Relaxed structures: Pm-3m HfIr3(110) on R-3m CuAlO2(01-12)

3 cells of HfIr3(110) on 4 of CuAlO2(01-12), with [1-10] along [2-1-10]; the film is strained by +2.1% and −0.1% in the plane and −0.1% along its normal. The learned potential PET-MAD placed the film on the substrate, for up to three pairs of terminations. DFT then relaxed up to 6 Å on each side of the interface, with the rest of the substrate held and the rest of the film rigid, and the same atoms of each slab alone.

The interface (32 Al, 32 Cu, 15 Hf, 45 Ir and 64 O atoms), relaxed in r2SCAN+rVV10:
188
Lattice="5.6686 0 0 0 11.7613 0 0 0 44.8" pbc="T T F"
O 1.416 2.818 6.594
O 4.25 2.818 6.594
O 1.416 8.699 6.594
O 4.25 8.699 6.594
Cu 1.417 1.032 7.082
Cu 4.252 1.032 7.082
Cu 1.417 6.912 7.082
Cu 4.252 6.912 7.082
Al 2.834 3.791 7.159
Al 5.668 3.791 7.159
Al 2.834 9.671 7.159
Al 5.668 9.671 7.159
O 1.416 5.087 7.504
O 4.251 5.087 7.504
O 1.416 10.967 7.504
O 4.251 10.967 7.504
O 2.833 3.541 8.992
O 5.668 3.541 8.992
O 2.833 9.421 8.992
O 5.668 9.421 8.992
Al 1.416 4.711 9.434
Al 4.25 4.711 9.434
Al 1.416 10.591 9.434
Al 4.25 10.591 9.434
Cu 0.001 1.752 9.463
Cu 2.835 1.752 9.463
Cu 0.001 7.633 9.463
Cu 2.835 7.633 9.463
O 0 5.853 9.941
O 2.834 5.853 9.941
O 0 11.734 9.941
O 2.834 11.734 9.941
O 1.417 4.255 11.29
O 4.251 4.255 11.29
O 1.417 10.135 11.29
O 4.251 10.135 11.29
Cu 1.417 2.466 11.799
Cu 4.252 2.466 11.799
Al 0 5.406 11.799
Al 2.834 5.406 11.799
Cu 1.417 8.346 11.799
Cu 4.252 8.346 11.799
Al 0 11.286 11.799
Al 2.834 11.286 11.799
O 1.417 0.677 12.317
O 4.252 0.677 12.317
O 1.417 6.558 12.317
O 4.252 6.558 12.317
O 0 4.937 13.639
O 2.834 4.937 13.639
O 0 10.818 13.639
O 2.834 10.818 13.639
Al 1.417 0.208 14.157
Al 4.252 0.208 14.157
Cu 0 3.148 14.157
Cu 2.834 3.148 14.157
Al 1.417 6.089 14.157
Al 4.252 6.089 14.157
Cu 0 9.029 14.157
Cu 2.834 9.029 14.157
O 0 1.36 14.675
O 2.834 1.36 14.675
O 0 7.241 14.675
O 2.834 7.241 14.675
O 1.417 5.62 15.996
O 4.252 5.62 15.996
O 1.417 11.501 15.996
O 4.252 11.501 15.996
Al 0 0.891 16.514
Al 2.834 0.891 16.514
Cu 1.417 3.832 16.514
Cu 4.252 3.832 16.514
Al 0 6.772 16.514
Al 2.834 6.772 16.514
Cu 1.417 9.712 16.514
Cu 4.252 9.712 16.514
O 1.417 2.043 17.033
O 4.252 2.043 17.033
O 1.417 7.924 17.033
O 4.252 7.924 17.033
O 0 0.422 18.354
O 2.834 0.422 18.354
O 0 6.303 18.354
O 2.834 6.303 18.354
Al 1.417 1.574 18.872
Al 4.252 1.574 18.872
Cu 0 4.515 18.872
Cu 2.834 4.515 18.872
Al 1.417 7.455 18.872
Al 4.252 7.455 18.872
Cu 0 10.395 18.872
Cu 2.834 10.395 18.872
O 2.835 2.733 19.394
O 5.667 2.732 19.395
O 2.835 8.608 19.377
O 5.667 8.608 19.377
O 1.415 1.123 20.73
O 4.25 1.117 20.731
O 1.416 6.989 20.71
O 4.25 6.983 20.71
Al 2.836 2.28 21.246
Al 5.663 2.28 21.247
Cu 1.415 5.209 21.234
Cu 4.249 5.198 21.242
Al 2.835 8.153 21.212
Al 5.663 8.153 21.212
Cu 1.415 11.097 21.215
Cu 4.25 11.089 21.22
O 1.415 9.306 21.691
O 4.249 9.3 21.706
O 1.415 3.427 21.757
O 4.248 3.414 21.776
O 0.009 1.827 23.119
O 2.819 1.827 23.119
O 0.002 7.698 23.063
O 2.827 7.698 23.062
Cu 2.849 5.886 23.468
Cu 5.651 5.886 23.467
Al 1.413 8.898 23.527
Al 1.413 3.011 23.626
Al 4.247 8.878 23.571
Cu 0 0.05 23.667
Cu 2.83 0.051 23.668
Al 4.247 2.962 23.695
O 2.83 9.992 23.969
O 5.663 9.992 23.969
O 2.83 4.114 24.084
O 5.662 4.115 24.082
Ir 2.816 1.363 25.92
Ir 5.624 1.365 25.917
Ir 0.05 5.225 25.96
Ir 2.739 5.227 25.958
Ir 0.027 9.135 25.957
Ir 2.768 9.135 25.955
Ir 1.391 3.276 27.223
Ir 1.392 7.182 27.195
Hf 4.227 7.182 27.187
Ir 1.393 11.136 27.174
Hf 4.228 11.133 27.226
Hf 4.225 3.288 27.254
Ir 2.813 1.319 28.592
Ir 5.636 1.319 28.592
Ir 2.823 5.25 28.618
Ir 5.626 5.25 28.618
Ir 2.826 9.154 28.603
Ir 5.624 9.155 28.603
Hf 1.39 3.283 29.994
Ir 4.224 3.286 29.992
Hf 1.39 7.208 29.987
Ir 4.224 7.207 29.976
Hf 1.39 11.113 29.975
Ir 4.224 11.116 29.98
Ir 2.808 1.32 31.373
Ir 5.641 1.321 31.372
Ir 2.808 5.24 31.373
Ir 5.641 5.241 31.372
Ir 2.808 9.161 31.373
Ir 5.641 9.162 31.372
Ir 1.389 3.281 32.759
Hf 4.224 3.281 32.759
Ir 1.389 7.201 32.759
Hf 4.224 7.201 32.759
Ir 1.389 11.122 32.759
Hf 4.224 11.121 32.759
Ir 2.818 1.319 34.154
Ir 5.634 1.319 34.153
Ir 2.818 5.239 34.154
Ir 5.634 5.24 34.153
Ir 2.818 9.16 34.154
Ir 5.634 9.16 34.153
Hf 1.387 3.281 35.502
Hf 1.387 7.202 35.502
Hf 1.387 11.122 35.502
Ir 4.227 3.28 35.561
Ir 4.227 7.2 35.561
Ir 4.227 11.121 35.561
Ir 2.807 1.317 36.969
Ir 5.646 1.317 36.974
Ir 2.807 5.237 36.969
Ir 5.646 5.238 36.974
Ir 2.807 9.158 36.969
Ir 5.646 9.158 36.974
Ir 1.392 3.277 38.169
Hf 4.223 3.28 38.188
Ir 1.392 7.198 38.169
Hf 4.223 7.201 38.188
Ir 1.392 11.118 38.169
Hf 4.223 11.121 38.188

The strained slab of Pm-3m HfIr3(110) alone (15 Hf and 45 Ir atoms), relaxed in r2SCAN+rVV10:
60
Lattice="5.6686 0 0 0 11.7613 0 0 0 25.6" pbc="T T F"
Ir 2.812 1.311 6.696
Ir 5.613 1.311 6.696
Ir 2.812 5.232 6.696
Ir 5.613 5.231 6.696
Ir 2.812 9.152 6.696
Ir 5.613 9.152 6.696
Ir 1.378 3.271 7.907
Hf 4.212 3.271 7.942
Ir 1.378 7.192 7.907
Hf 4.212 7.192 7.942
Ir 1.378 11.112 7.907
Hf 4.212 11.112 7.942
Ir 2.804 1.311 9.33
Ir 5.621 1.311 9.33
Ir 2.804 5.231 9.33
Ir 5.621 5.232 9.33
Ir 2.804 9.152 9.33
Ir 5.621 9.152 9.33
Hf 1.378 3.271 10.715
Ir 4.212 3.271 10.712
Hf 1.378 7.192 10.715
Ir 4.212 7.192 10.712
Hf 1.378 11.112 10.715
Ir 4.212 11.112 10.712
Ir 2.796 1.31 12.093
Ir 5.629 1.312 12.092
Ir 2.796 5.231 12.093
Ir 5.629 5.232 12.092
Ir 2.796 9.151 12.093
Ir 5.629 9.152 12.092
Ir 1.377 3.272 13.479
Hf 4.212 3.271 13.479
Ir 1.377 7.192 13.479
Hf 4.212 7.192 13.479
Ir 1.377 11.113 13.479
Hf 4.212 11.112 13.479
Ir 2.805 1.31 14.874
Ir 5.622 1.31 14.873
Ir 2.805 5.23 14.874
Ir 5.622 5.231 14.873
Ir 2.805 9.15 14.874
Ir 5.622 9.151 14.873
Hf 1.375 3.272 16.222
Hf 1.375 7.192 16.222
Hf 1.375 11.113 16.222
Ir 4.215 3.271 16.281
Ir 4.215 7.191 16.281
Ir 4.215 11.111 16.281
Ir 2.795 1.308 17.688
Ir 5.634 1.308 17.694
Ir 2.795 5.228 17.688
Ir 5.634 5.229 17.694
Ir 2.795 9.149 17.688
Ir 5.634 9.149 17.694
Ir 1.38 3.268 18.889
Hf 4.211 3.271 18.907
Ir 1.38 7.189 18.889
Hf 4.211 7.191 18.907
Ir 1.38 11.109 18.889
Hf 4.211 11.112 18.907

The interface (32 Al, 32 Cu, 15 Hf, 45 Ir and 64 O atoms), relaxed in r2SCAN+rVV10:
188
Lattice="5.6686 0 0 0 11.7613 0 0 0 44.8" pbc="T T F"
O 1.416 2.818 6.545
O 4.25 2.818 6.545
O 1.416 8.699 6.545
O 4.25 8.699 6.545
Cu 1.417 1.032 7.033
Cu 4.252 1.032 7.033
Cu 1.417 6.912 7.033
Cu 4.252 6.912 7.033
Al 2.834 3.791 7.109
Al 5.668 3.791 7.109
Al 2.834 9.671 7.109
Al 5.668 9.671 7.109
O 1.416 5.087 7.454
O 4.251 5.087 7.454
O 1.416 10.967 7.454
O 4.251 10.967 7.454
O 2.833 3.541 8.943
O 5.668 3.541 8.943
O 2.833 9.421 8.943
O 5.668 9.421 8.943
Cu 0.001 1.752 9.414
Cu 2.835 1.752 9.414
Al 1.416 4.711 9.384
Al 4.25 4.711 9.384
Cu 0.001 7.633 9.414
Cu 2.835 7.633 9.414
Al 1.416 10.591 9.384
Al 4.25 10.591 9.384
O 0 5.853 9.892
O 2.834 5.853 9.892
O 0 11.734 9.892
O 2.834 11.734 9.892
O 1.417 4.255 11.24
O 4.251 4.255 11.24
O 1.417 10.135 11.24
O 4.251 10.135 11.24
Cu 1.417 2.466 11.75
Cu 4.252 2.466 11.75
Al 0 5.406 11.75
Al 2.834 5.406 11.75
Cu 1.417 8.346 11.75
Cu 4.252 8.346 11.75
Al 0 11.286 11.75
Al 2.834 11.286 11.75
O 1.417 0.677 12.268
O 4.252 0.677 12.268
O 1.417 6.558 12.268
O 4.252 6.558 12.268
O 0 4.937 13.589
O 2.834 4.937 13.589
O 0 10.818 13.589
O 2.834 10.818 13.589
Al 1.417 0.208 14.107
Al 4.252 0.208 14.107
Cu 0 3.148 14.107
Cu 2.834 3.148 14.107
Al 1.417 6.089 14.107
Al 4.252 6.089 14.107
Cu 0 9.029 14.107
Cu 2.834 9.029 14.107
O 0 1.36 14.626
O 2.834 1.36 14.626
O 0 7.241 14.626
O 2.834 7.241 14.626
O 1.417 5.62 15.947
O 4.252 5.62 15.947
O 1.417 11.501 15.947
O 4.252 11.501 15.947
Al 0 0.891 16.465
Al 2.834 0.891 16.465
Cu 1.417 3.832 16.465
Cu 4.252 3.832 16.465
Al 0 6.772 16.465
Al 2.834 6.772 16.465
Cu 1.417 9.712 16.465
Cu 4.252 9.712 16.465
O 1.417 2.043 16.983
O 4.252 2.043 16.983
O 1.417 7.924 16.983
O 4.252 7.924 16.983
O 0 0.422 18.304
O 2.834 0.422 18.304
O 0 6.303 18.304
O 2.834 6.303 18.304
Al 1.417 1.574 18.823
Al 4.252 1.574 18.823
Cu 0 4.515 18.823
Cu 2.834 4.515 18.823
Al 1.417 7.455 18.823
Al 4.252 7.455 18.823
Cu 0 10.395 18.823
Cu 2.834 10.395 18.823
O 0 2.732 19.346
O 0 8.611 19.322
O 2.834 8.61 19.32
O 2.834 2.73 19.352
O 1.415 6.985 20.647
O 4.253 6.985 20.647
O 1.408 1.121 20.69
O 4.261 1.121 20.69
Al 2.834 8.147 21.142
Al 0 2.283 21.212
Al 2.834 2.273 21.214
Cu 1.426 5.199 21.183
Cu 4.243 5.199 21.183
Al 0 8.151 21.157
Cu 1.414 11.099 21.181
Cu 4.254 11.099 21.181
O 1.412 9.306 21.64
O 4.256 9.306 21.64
O 1.4 3.416 21.729
O 4.268 3.416 21.729
O 2.834 1.838 23.04
O 0 7.693 23.007
O 2.834 7.686 22.956
O 0 1.811 23.214
Cu 0 5.877 23.318
Cu 2.834 5.9 23.477
Al 1.462 8.874 23.475
Al 4.206 8.874 23.475
Cu 0 11.698 23.516
Al 1.448 3.012 23.623
Al 4.22 3.012 23.623
Cu 2.834 0.076 23.692
O 2.834 10.006 23.917
O 2.834 4.123 24.046
O 0 4.154 24.049
O 0 9.885 24.034
Ir 2.834 8.947 25.942
Hf 5.668 1.217 26.043
Ir 2.833 1.285 26.029
Hf 5.668 5.135 26.012
Ir 2.833 5.286 26.022
Hf 5.668 9.172 26.088
Ir 1.434 3.215 27.237
Ir 4.233 3.215 27.237
Ir 1.408 7.141 27.304
Ir 4.259 7.141 27.304
Ir 1.452 11.063 27.261
Ir 4.215 11.063 27.261
Hf 2.833 1.26 28.728
Ir 5.668 1.27 28.672
Hf 2.833 5.161 28.725
Ir 5.668 5.165 28.695
Hf 2.833 9.113 28.721
Ir 5.668 9.108 28.727
Ir 1.414 3.216 30.079
Ir 4.252 3.216 30.08
Ir 1.416 7.137 30.084
Ir 4.251 7.137 30.084
Ir 1.418 11.067 30.085
Ir 4.249 11.067 30.085
Ir 2.833 1.26 31.468
Hf 5.668 1.259 31.468
Ir 2.833 5.18 31.468
Hf 5.668 5.179 31.468
Ir 2.833 9.1 31.468
Hf 5.668 9.1 31.468
Ir 1.417 3.219 32.855
Ir 4.251 3.22 32.854
Ir 1.417 7.139 32.855
Ir 4.251 7.14 32.854
Ir 1.417 11.059 32.855
Ir 4.251 11.061 32.854
Ir 0 1.259 34.234
Hf 2.832 1.261 34.244
Ir 0 5.179 34.234
Hf 2.832 5.181 34.244
Ir 0 9.099 34.234
Hf 2.832 9.102 34.244
Ir 1.402 3.22 35.619
Ir 4.267 3.218 35.618
Ir 1.402 7.14 35.619
Ir 4.267 7.138 35.618
Ir 1.402 11.061 35.619
Ir 4.267 11.059 35.618
Hf 0.001 1.261 37.014
Hf 0.001 5.182 37.014
Hf 0.001 9.102 37.014
Ir 2.835 1.26 37.058
Ir 2.835 5.18 37.058
Ir 2.835 9.101 37.058
Ir 1.444 3.216 38.252
Ir 4.234 3.219 38.254
Ir 1.444 7.137 38.252
Ir 4.234 7.14 38.254
Ir 1.444 11.057 38.252
Ir 4.234 11.06 38.254

The strained slab of Pm-3m HfIr3(110) alone (15 Hf and 45 Ir atoms), relaxed in r2SCAN+rVV10:
60
Lattice="5.6686 0 0 0 11.7613 0 0 0 25.6" pbc="T T F"
Ir 2.829 1.251 6.737
Hf 5.663 1.251 6.702
Ir 2.829 5.172 6.737
Hf 5.664 5.172 6.702
Ir 2.829 9.092 6.737
Hf 5.664 9.092 6.702
Ir 1.412 3.211 7.91
Ir 4.247 3.211 7.91
Ir 1.412 7.132 7.91
Ir 4.247 7.132 7.91
Ir 1.412 11.052 7.91
Ir 4.247 11.052 7.91
Ir 5.664 1.251 9.326
Ir 5.664 5.172 9.326
Ir 5.664 9.092 9.326
Hf 2.829 1.251 9.383
Hf 2.829 5.172 9.383
Hf 2.829 9.092 9.383
Ir 1.408 3.211 10.743
Ir 4.25 3.211 10.743
Ir 1.408 7.132 10.743
Ir 4.25 7.132 10.743
Ir 1.408 11.052 10.743
Ir 4.25 11.052 10.743
Ir 2.829 1.252 12.122
Hf 5.664 1.251 12.122
Ir 2.829 5.172 12.122
Hf 5.664 5.171 12.122
Ir 2.829 9.092 12.122
Hf 5.664 9.092 12.122
Ir 1.413 3.211 13.509
Ir 4.247 3.212 13.508
Ir 1.413 7.131 13.509
Ir 4.247 7.132 13.508
Ir 1.413 11.052 13.509
Ir 4.247 11.053 13.508
Hf 2.828 1.253 14.898
Ir 5.665 1.251 14.889
Hf 2.828 5.173 14.898
Ir 5.665 5.171 14.889
Hf 2.828 9.094 14.898
Ir 5.665 9.091 14.889
Ir 1.398 3.212 16.273
Ir 4.263 3.21 16.273
Ir 1.398 7.132 16.273
Ir 4.263 7.13 16.273
Ir 1.398 11.053 16.273
Ir 4.263 11.051 16.273
Ir 2.831 1.252 17.713
Hf 5.665 1.253 17.669
Ir 2.831 5.172 17.713
Hf 5.665 5.174 17.669
Ir 2.831 9.093 17.713
Hf 5.665 9.094 17.669
Ir 1.44 3.209 18.907
Ir 4.23 3.211 18.908
Ir 1.44 7.129 18.907
Ir 4.23 7.132 18.908
Ir 1.44 11.049 18.907
Ir 4.23 11.052 18.908
